Relaxed structures: F-43m LiZnN(110) on R-3c Al2O3(01-12)

3 cells of LiZnN(110) on 2 of Al2O3(01-12), with [001] along [2-1-10]; the film is strained by −0.8% and −2.3% in the plane and +0.9% along its normal. The learned potential PET-MAD placed the film on the substrate, for up to three pairs of terminations. DFT then relaxed up to 6 Å on each side of the interface, with the rest of the substrate held and the rest of the film rigid, and the same atoms of each slab alone.

The interface (40 Al, 39 Li, 39 N, 60 O and 39 Zn atoms), relaxed in r2SCAN+rVV10:
217
Lattice="4.7491 0 0 0 10.229 0 0 0 51.84" pbc="T T F"
O 3.141 1.017 6.507
O 3.983 3.575 6.508
O 3.141 6.132 6.507
O 3.983 8.689 6.508
Al 4.614 0.123 6.916
Al 2.51 2.68 6.916
Al 4.614 5.237 6.916
Al 2.51 7.795 6.916
O 0.93 1.597 7.421
O 1.445 4.154 7.422
O 0.93 6.712 7.421
O 1.445 9.268 7.422
Al 2.357 0.474 8.197
Al 0.019 3.032 8.197
Al 2.357 5.589 8.197
Al 0.019 8.146 8.197
O 3.11 2.291 8.646
O 4.014 4.849 8.647
O 3.11 7.406 8.646
O 4.014 9.964 8.647
O 1.638 0.562 9.923
O 0.736 3.118 9.923
O 1.638 5.676 9.923
O 0.736 8.232 9.923
Al 2.376 2.348 10.309
Al 4.748 4.905 10.31
Al 2.376 7.463 10.309
Al 4.748 10.02 10.31
O 3.829 1.233 11.017
O 3.295 3.791 11.017
O 3.829 6.348 11.017
O 3.295 8.905 11.017
Al 2.375 0.119 11.725
Al 0 2.676 11.725
Al 2.375 5.233 11.725
Al 0 7.79 11.725
O 1.647 1.909 12.08
O 0.727 4.466 12.08
O 1.647 7.023 12.08
O 0.727 9.58 12.08
O 3.102 0.206 13.425
O 4.022 2.763 13.425
O 3.102 5.32 13.425
O 4.022 7.878 13.425
Al 2.375 1.996 13.78
Al 0 4.553 13.78
Al 2.375 7.11 13.78
Al 0 9.668 13.78
O 0.92 0.881 14.488
O 1.454 3.438 14.488
O 0.92 5.995 14.488
O 1.454 8.553 14.488
Al 0 2.323 15.196
Al 2.375 4.881 15.196
Al 0 7.438 15.196
Al 2.375 9.995 15.196
O 3.102 1.556 15.552
O 4.022 4.114 15.552
O 3.102 6.671 15.552
O 4.022 9.228 15.552
O 0.727 2.411 16.897
O 1.647 4.968 16.897
O 0.727 7.525 16.897
O 1.647 10.082 16.897
Al 2.375 1.643 17.252
Al 0 4.201 17.252
Al 2.375 6.758 17.252
Al 0 9.315 17.252
O 3.83 5.641 17.933
O 3.29 8.211 17.936
O 3.828 0.535 17.972
O 3.294 3.074 17.968
Al 0.005 7.084 18.612
Al 4.747 1.977 18.708
Al 2.366 4.5 18.674
Al 2.378 9.65 18.674
O 1.635 6.308 18.997
O 0.729 8.895 19.022
O 1.643 1.205 19.077
O 0.72 3.735 19.071
O 4.001 7.186 20.25
O 3.106 4.616 20.334
O 4.034 2.033 20.444
O 3.098 9.731 20.375
Al 2.404 6.351 20.656
Al 4.738 9.01 20.717
Al 2.4 1.252 20.783
Al 4.68 3.804 20.799
O 0.911 5.274 21.439
O 1.446 7.789 21.364
O 0.971 0.129 21.557
O 1.436 2.721 21.654
Al 4.716 6.764 21.864
Al 2.366 9.158 22.221
Al 0.062 1.594 22.345
O 3.203 6.014 22.402
O 4.014 8.408 22.45
Al 2.285 4.47 22.468
O 3.225 0.671 22.633
O 3.817 3.357 22.62
Li 2.432 2.184 23.247
Li 3.09 7.222 23.808
N 1.611 8.539 24.111
N 0.914 1.548 24.204
N 1.402 4.899 24.175
Zn 0.157 9.883 24.297
Li 2.488 0.151 24.381
Zn 0.089 3.437 24.357
Zn 0.764 6.743 24.477
Zn 2.676 5.04 25.692
Zn 2.194 1.987 25.845
N 3.905 6.74 25.842
Li 4.585 1.558 25.874
Zn 2.592 8.427 25.919
N 3.728 10.073 25.942
N 3.688 3.34 26.017
Li 0.255 5.018 26.044
Li 0.17 8.437 26.107
Li 2.555 -0.001 27.556
Li 2.618 6.696 27.611
N 1.347 1.651 27.66
Zn 0.181 3.323 27.681
Li 2.574 3.431 27.682
N 1.395 5.05 27.665
Zn 0.244 6.734 27.712
N 1.401 8.448 27.655
Zn 0.178 10.185 27.665
Li 0.19 1.648 29.385
Zn 2.563 1.648 29.385
N 3.754 3.353 29.384
Li 0.19 5.057 29.385
Zn 2.563 5.058 29.385
N 3.754 6.762 29.384
Li 0.19 8.467 29.385
Zn 2.563 8.467 29.385
N 3.754 10.172 29.384
N 1.379 1.648 31.118
Zn 0.189 3.353 31.118
Li 2.565 3.353 31.118
N 1.379 5.057 31.118
Zn 0.189 6.763 31.118
Li 2.565 6.762 31.118
N 1.379 8.467 31.118
Zn 0.189 10.172 31.118
Li 2.565 10.172 31.118
Li 0.19 1.648 32.852
Zn 2.563 1.648 32.852
N 3.754 3.353 32.851
Li 0.19 5.057 32.852
Zn 2.563 5.058 32.852
N 3.754 6.762 32.851
Li 0.19 8.467 32.852
Zn 2.563 8.467 32.852
N 3.754 10.172 32.851
N 1.379 1.648 34.585
Zn 0.189 3.353 34.585
Li 2.565 3.353 34.585
N 1.379 5.057 34.585
Zn 0.189 6.763 34.585
Li 2.565 6.762 34.585
N 1.379 8.467 34.585
Zn 0.189 10.172 34.585
Li 2.565 10.172 34.585
Li 0.19 1.648 36.319
Zn 2.563 1.648 36.319
N 3.754 3.353 36.319
Li 0.19 5.057 36.319
Zn 2.563 5.058 36.319
N 3.754 6.762 36.319
Li 0.19 8.467 36.319
Zn 2.563 8.467 36.319
N 3.754 10.172 36.319
N 1.379 1.648 38.052
Zn 0.189 3.353 38.052
Li 2.565 3.353 38.052
N 1.379 5.057 38.052
Zn 0.189 6.763 38.052
Li 2.565 6.762 38.052
N 1.379 8.467 38.052
Zn 0.189 10.172 38.052
Li 2.565 10.172 38.052
Li 0.19 1.648 39.786
Zn 2.563 1.648 39.786
N 3.754 3.353 39.786
Li 0.19 5.057 39.786
Zn 2.563 5.058 39.786
N 3.754 6.762 39.786
Li 0.19 8.467 39.786
Zn 2.563 8.467 39.786
N 3.754 10.172 39.786
N 1.384 1.649 41.498
Zn 0.209 3.354 41.478
Li 2.577 3.352 41.537
N 1.384 5.058 41.498
Zn 0.209 6.764 41.478
Li 2.577 6.761 41.537
N 1.384 8.468 41.498
Zn 0.209 10.174 41.478
Li 2.577 10.171 41.537
Li 0.152 1.65 43.14
Li 0.152 5.06 43.14
Li 0.152 8.469 43.14
Zn 2.546 1.647 43.322
N 3.748 3.354 43.251
Zn 2.546 5.057 43.322
N 3.748 6.763 43.251
Zn 2.546 8.467 43.322
N 3.748 10.173 43.251
Zn 0.38 3.355 44.737
Zn 0.38 6.765 44.737
Zn 0.38 10.175 44.737
N 1.351 1.648 44.935
N 1.351 5.058 44.935
N 1.351 8.467 44.935
Li 2.545 3.352 45.357
Li 2.545 6.762 45.357
Li 2.545 10.172 45.357

The strained slab of F-43m LiZnN(110) alone (39 Li, 39 N and 39 Zn atoms), relaxed in r2SCAN+rVV10:
117
Lattice="4.7491 0 0 0 10.229 0 0 0 34.56" pbc="T T F"
Li 2.55 3.354 6.475
Li 2.55 6.765 6.476
Li 2.554 10.174 6.483
N 1.356 1.651 6.915
N 1.355 5.061 6.914
N 1.356 8.47 6.915
Zn 0.387 3.356 7.131
Zn 0.387 6.765 7.132
Zn 0.388 10.175 7.13
Zn 2.556 1.652 8.53
Zn 2.556 5.06 8.529
Zn 2.556 8.469 8.53
N 3.752 3.356 8.611
N 3.752 6.765 8.611
N 3.751 10.175 8.609
Li 0.151 1.651 8.719
Li 0.151 5.061 8.72
Li 0.15 8.471 8.719
Li 2.579 3.356 10.312
Li 2.579 6.764 10.312
Li 2.579 10.175 10.311
N 1.384 1.651 10.361
Zn 0.213 3.355 10.392
N 1.384 5.06 10.361
Zn 0.213 6.765 10.392
N 1.384 8.47 10.361
Zn 0.213 10.175 10.391
Li 0.189 1.65 12.078
Zn 2.562 1.65 12.078
N 3.753 3.355 12.078
Li 0.189 5.06 12.078
Zn 2.562 5.06 12.078
N 3.753 6.765 12.078
Li 0.189 8.47 12.078
Zn 2.562 8.47 12.078
N 3.753 10.174 12.078
N 1.378 1.65 13.811
Zn 0.188 3.355 13.812
Li 2.563 3.355 13.812
N 1.378 5.06 13.811
Zn 0.188 6.765 13.812
Li 2.563 6.765 13.812
N 1.378 8.47 13.811
Zn 0.188 10.175 13.812
Li 2.563 10.174 13.812
Li 0.189 1.65 15.545
Zn 2.562 1.65 15.545
N 3.753 3.355 15.545
Li 0.189 5.06 15.545
Zn 2.562 5.06 15.545
N 3.753 6.765 15.545
Li 0.189 8.47 15.545
Zn 2.562 8.47 15.545
N 3.753 10.174 15.545
N 1.378 1.65 17.279
Zn 0.188 3.355 17.279
Li 2.563 3.355 17.279
N 1.378 5.06 17.279
Zn 0.188 6.765 17.279
Li 2.563 6.765 17.279
N 1.378 8.47 17.279
Zn 0.188 10.175 17.279
Li 2.563 10.174 17.279
Li 0.189 1.65 19.013
Zn 2.562 1.65 19.012
N 3.753 3.355 19.012
Li 0.189 5.06 19.013
Zn 2.562 5.06 19.012
N 3.753 6.765 19.012
Li 0.189 8.47 19.013
Zn 2.562 8.47 19.012
N 3.753 10.174 19.012
N 1.378 1.65 20.746
Zn 0.188 3.355 20.746
Li 2.563 3.355 20.746
N 1.378 5.06 20.746
Zn 0.188 6.765 20.746
Li 2.563 6.765 20.746
N 1.378 8.47 20.746
Zn 0.188 10.175 20.746
Li 2.563 10.174 20.746
Li 0.189 1.65 22.48
Zn 2.562 1.65 22.48
N 3.753 3.355 22.479
Li 0.189 5.06 22.48
Zn 2.562 5.06 22.48
N 3.753 6.765 22.479
Li 0.189 8.47 22.48
Zn 2.562 8.47 22.48
N 3.753 10.174 22.479
N 1.383 1.651 24.192
Zn 0.208 3.357 24.171
Li 2.576 3.354 24.231
N 1.383 5.061 24.192
Zn 0.208 6.766 24.171
Li 2.576 6.764 24.231
N 1.383 8.47 24.192
Zn 0.208 10.176 24.171
Li 2.576 10.173 24.231
Li 0.151 1.652 25.834
Li 0.151 5.062 25.834
Li 0.151 8.472 25.834
N 3.747 3.356 25.945
N 3.747 6.766 25.945
N 3.747 10.176 25.945
Zn 2.545 1.65 26.016
Zn 2.545 5.06 26.016
Zn 2.545 8.469 26.016
Zn 0.379 3.358 27.431
Zn 0.379 6.767 27.431
Zn 0.379 10.177 27.431
N 1.35 1.651 27.629
N 1.35 5.06 27.629
N 1.35 8.47 27.629
Li 2.544 3.355 28.051
Li 2.544 6.764 28.051
Li 2.544 10.174 28.051
